Relaxed structures: P-6m2 MoC(11-20) on P42/mnm MoO2(100)

1 cell of MoC(11-20) on 1 of MoO2(100), with [0001] along [001]; the film is strained by −2.5% and −4.0% in the plane and +1.9% along its normal. The learned potential PET-MAD placed the film on the substrate, for up to three pairs of terminations. DFT then relaxed up to 6 Å on each side of the interface, with the rest of the substrate held and the rest of the film rigid, and the same atoms of each slab alone.

The interface (8 C, 13 Mo and 10 O atoms), relaxed in r2SCAN+rVV10:
31
Lattice="2.7057 0 0 0 4.912 0 0 0 38.4" pbc="T T F"
O 1.347 0.172 7.683
Mo 2.702 0.019 9.023
O 1.351 3.776 9.895
O 0.001 1.397 10.266
Mo 1.352 2.443 11.439
O 2.705 3.531 12.443
O 1.353 1.068 12.764
Mo 0 0 13.855
O 1.353 3.788 14.844
O 0 1.372 15.234
Mo 1.353 2.493 16.314
O 0 3.69 17.134
O 1.353 1.089 17.748
Mo 0 0.035 18.861
O 1.353 3.329 19.181
C 1.353 0.829 20.383
Mo 0 2.485 20.477
Mo 0 0.026 21.88
C 1.353 3.27 21.93
C 1.353 0.807 23.373
Mo 0 2.466 23.388
Mo 2.705 0.005 24.855
C 1.353 3.263 24.862
C 1.352 0.802 26.338
Mo 0.001 2.455 26.344
C 1.353 3.258 27.816
Mo 0.001 4.907 27.821
C 1.354 0.818 29.296
Mo 0.002 2.472 29.297
C 1.354 3.375 30.603
Mo 0.001 4.853 30.695

The strained slab of P-6m2 MoC(11-20) alone (8 C and 8 Mo atoms), relaxed in r2SCAN+rVV10:
16
Lattice="2.7057 0 0 0 4.912 0 0 0 24" pbc="T T F"
Mo 2.705 2.436 6.888
C 1.352 0.945 6.955
Mo 2.705 0.025 8.301
C 1.352 3.284 8.314
C 1.352 0.819 9.781
Mo 2.705 2.476 9.788
Mo 2.705 0.014 11.261
C 1.353 3.277 11.265
C 1.351 0.819 12.736
Mo 0 2.471 12.742
Mo 0 0.011 14.219
C 1.352 3.274 14.214
C 1.353 0.834 15.694
Mo 0.001 2.488 15.695
C 1.354 3.391 17.002
Mo 0 4.869 17.094
